Relaxed structures: I41/amd Mg2NF(001) on F-43m GaAs(100)

2 cells of Mg2NF(001) on 2 of GaAs(100), with [1-10] along [001]; the film is strained by −3.9% and −3.9% in the plane and +3.6% along its normal. The learned potential PET-MAD placed the film on the substrate, for up to three pairs of terminations. DFT then relaxed up to 6 Å on each side of the interface, with the rest of the substrate held and the rest of the film rigid, and the same atoms of each slab alone.

The interface (16 As, 16 F, 16 Ga, 32 Mg and 16 N atoms), relaxed in r2SCAN+rVV10:
96
Lattice="3.9949 3.9949 0 -3.9949 3.9949 0 0 0 56" pbc="T T F"
As -0.006 2.286 7.149
Ga -3.994 3.994 7.054
As -0.003 5.702 7.149
Ga 1.994 1.995 8.656
Ga 1.993 5.991 8.655
As -2 3.992 10.104
As 1.999 3.991 10.103
Ga 0 0 11.511
Ga 0 3.995 11.511
As 0 1.998 12.924
As 0 5.992 12.924
Ga -1.998 1.998 14.336
Ga 1.998 1.998 14.336
As -1.998 3.995 15.749
As 1.997 3.995 15.749
Ga 0 0 17.161
Ga 0 3.995 17.161
As 0 1.998 18.574
As 0 5.992 18.574
Ga -1.998 1.998 19.986
Ga 1.998 1.998 19.986
As -1.998 3.995 21.398
As 1.997 3.995 21.398
Ga 0 -0.001 22.812
Ga 0 3.994 22.804
As -0.001 2.002 24.214
As -0.001 5.986 24.214
Ga 1.996 1.997 25.627
Ga 1.996 5.992 25.627
As -2.207 3.994 27.053
As 2.202 3.994 27.054
Ga -0.003 3.991 27.98
Mg -2.162 3.987 29.693
Mg 2.156 3.987 29.694
N -0.003 3.987 29.964
F -2 5.984 30.181
F 1.995 5.984 30.181
N -0.003 7.982 30.439
Mg -0.003 1.989 30.643
Mg -0.003 5.984 30.643
Mg -0.003 3.986 32.525
Mg -0.003 7.982 32.453
N -0.003 2.018 32.848
N -0.003 5.955 32.848
F -2.004 3.986 32.957
F 1.997 3.986 32.957
Mg -2.001 5.984 33.285
Mg 1.994 5.984 33.285
Mg -0.003 1.989 35.037
Mg -0.003 5.984 35.037
F -0.003 3.987 35.453
N -2.001 5.984 35.457
N 1.994 5.984 35.457
F -0.003 7.982 35.453
Mg -2.001 3.986 35.875
Mg 1.994 3.986 35.875
Mg -2.001 5.983 37.623
Mg 1.994 5.983 37.623
F -0.004 1.987 38.045
N -2.001 3.986 38.043
N 1.994 3.986 38.043
F -0.004 5.982 38.045
Mg -0.004 3.985 38.462
Mg -0.004 7.98 38.462
Mg -2.001 3.986 40.21
Mg 1.994 3.986 40.21
N -0.004 3.986 40.63
F -2.001 5.984 40.626
F 1.994 5.984 40.626
N -0.004 7.981 40.63
Mg -0.004 1.989 41.048
Mg -0.004 5.984 41.048
Mg -0.004 3.986 42.796
Mg -0.004 7.981 42.796
N -0.004 1.988 43.216
F -2.001 3.985 43.218
F 1.994 3.985 43.218
N -0.004 5.983 43.216
Mg -2.001 5.983 43.635
Mg 1.994 5.983 43.635
Mg -0.004 1.987 45.361
Mg -0.004 5.982 45.361
F -0.005 3.985 45.673
F -0.005 7.98 45.673
N -2.002 5.982 45.818
N 1.993 5.982 45.818
Mg -2.004 3.985 46.232
Mg 1.991 3.985 46.232
Mg -2.004 5.982 48.075
Mg 1.991 5.982 48.075
N -2.005 3.984 48.331
N 1.99 3.984 48.331
Mg -0.007 3.984 48.862
Mg -0.007 7.979 48.862
F -0.009 1.986 48.993
F -0.009 5.981 48.993

The strained slab of I41/amd Mg2NF(001) alone (16 F, 32 Mg and 16 N atoms), relaxed in r2SCAN+rVV10:
64
Lattice="3.9949 3.9949 0 -3.9949 3.9949 0 0 0 33.6" pbc="T T F"
F -2.003 5.981 7.15
F 1.992 5.98 7.15
Mg -2.002 3.983 7.274
Mg 1.992 3.983 7.274
N -0.005 3.983 7.784
N -0.005 7.978 7.784
Mg -0.005 1.986 8.056
Mg -0.005 5.98 8.056
Mg -0.004 3.983 9.896
Mg -0.004 7.978 9.896
N -0.004 1.986 10.3
N -0.004 5.981 10.3
F -2.002 3.984 10.43
F 1.993 3.983 10.43
Mg -2.001 5.981 10.769
Mg 1.994 5.981 10.769
Mg -0.003 1.986 12.502
Mg -0.003 5.981 12.502
F -0.003 3.984 12.918
N -2.001 5.981 12.922
N 1.994 5.981 12.922
F -0.003 7.979 12.918
Mg -2.001 3.984 13.34
Mg 1.994 3.984 13.34
Mg -2.001 5.981 15.088
Mg 1.994 5.981 15.088
F -0.004 1.985 15.509
N -2.001 3.984 15.508
N 1.994 3.983 15.508
F -0.004 5.98 15.509
Mg -0.004 3.983 15.927
Mg -0.004 7.978 15.927
Mg -2.001 3.984 17.674
Mg 1.994 3.984 17.674
N -0.004 3.984 18.094
F -2.001 5.982 18.09
F 1.994 5.982 18.09
N -0.004 7.979 18.094
Mg -0.003 1.986 18.512
Mg -0.003 5.981 18.512
Mg -0.004 3.983 20.261
Mg -0.004 7.978 20.261
N -0.004 1.986 20.68
F -2.001 3.982 20.682
F 1.994 3.982 20.682
N -0.004 5.981 20.68
Mg -2.001 5.98 21.099
Mg 1.994 5.98 21.099
Mg -0.004 1.985 22.825
Mg -0.004 5.98 22.825
F -0.005 3.983 23.138
F -0.005 7.978 23.138
N -2.002 5.979 23.283
N 1.993 5.979 23.283
Mg -2.004 3.982 23.696
Mg 1.991 3.982 23.696
Mg -2.004 5.979 25.539
Mg 1.991 5.979 25.539
N -2.005 3.982 25.796
N 1.99 3.982 25.796
Mg -0.007 3.981 26.327
Mg -0.007 7.976 26.327
F -0.009 1.983 26.458
F -0.009 5.978 26.458

The interface (16 As, 16 F, 16 Ga, 32 Mg and 16 N atoms), relaxed in r2SCAN+rVV10:
96
Lattice="3.9949 3.9949 0 -3.9949 3.9949 0 0 0 57.6" pbc="T T F"
As 0.002 5.972 6.999
Ga -1.498 5.989 8.784
Ga 1.494 5.989 8.791
As -1.999 3.994 10.111
As 1.998 3.991 10.112
Ga 0 0.022 11.544
Ga -0.001 3.974 11.543
As 0 1.998 12.959
As 0 5.992 12.959
Ga -1.998 1.998 14.371
Ga 1.998 1.998 14.371
As -1.998 3.995 15.783
As 1.997 3.995 15.783
Ga 0 0 17.196
Ga 0 3.995 17.196
As 0 1.998 18.608
As 0 5.992 18.608
Ga -1.998 1.998 20.021
Ga 1.998 1.998 20.021
As -1.998 3.995 21.433
As 1.997 3.995 21.433
Ga 0 0 22.846
Ga 0 3.995 22.846
As -0.007 1.99 24.211
As -0.006 5.995 24.302
Ga -1.93 1.986 25.675
Ga 1.915 1.982 25.674
As -2.018 3.972 27.114
As 1.998 3.972 27.105
Ga -0.008 4.882 28.207
Ga -0.015 7.452 28.547
As -0.064 1.563 29.871
Mg -1.962 5.372 31.349
Mg 1.837 5.37 31.347
F -2.064 3.374 31.785
F 1.942 3.376 31.791
N -0.06 1.369 31.923
N -0.062 5.362 31.98
Mg -0.062 3.385 32.302
Mg -0.061 7.348 32.285
Mg -0.063 1.366 34.098
Mg -0.064 5.363 34.079
N -0.064 3.353 34.485
N -0.063 7.37 34.483
F -2.061 5.361 34.563
F 1.934 5.36 34.561
Mg -2.061 3.363 34.924
Mg 1.934 3.363 34.923
Mg -0.064 3.362 36.671
Mg -0.064 7.357 36.671
F -0.064 1.365 37.087
N -2.061 3.362 37.091
N 1.934 3.362 37.091
F -0.064 5.36 37.087
Mg -2.061 5.359 37.509
Mg 1.934 5.359 37.509
Mg -2.062 3.362 39.257
Mg 1.933 3.362 39.257
F -0.064 3.36 39.679
N -2.062 5.359 39.677
N 1.933 5.359 39.677
F -0.064 7.355 39.679
Mg -0.064 1.364 40.096
Mg -0.064 5.359 40.096
Mg -2.061 5.36 41.844
Mg 1.934 5.36 41.844
N -0.064 1.365 42.264
F -2.061 3.363 42.26
F 1.934 3.363 42.26
N -0.064 5.359 42.264
Mg -0.064 3.362 42.682
Mg -0.064 7.357 42.682
Mg -0.064 1.364 44.43
Mg -0.064 5.359 44.43
N -0.064 3.362 44.85
N -0.064 7.357 44.85
F -2.062 5.358 44.851
F 1.933 5.358 44.851
Mg -2.061 3.361 45.269
Mg 1.934 3.361 45.269
Mg -0.064 3.361 46.995
Mg -0.064 7.356 46.995
F -0.065 1.363 47.307
F -0.065 5.358 47.307
N -2.062 3.36 47.452
N 1.933 3.36 47.452
Mg -2.064 5.358 47.866
Mg 1.931 5.358 47.866
Mg -2.064 3.36 49.709
Mg 1.931 3.36 49.709
N -2.065 5.358 49.965
N 1.93 5.357 49.965
Mg -0.067 1.362 50.496
Mg -0.067 5.357 50.496
F -0.07 3.359 50.627
F -0.07 7.354 50.627
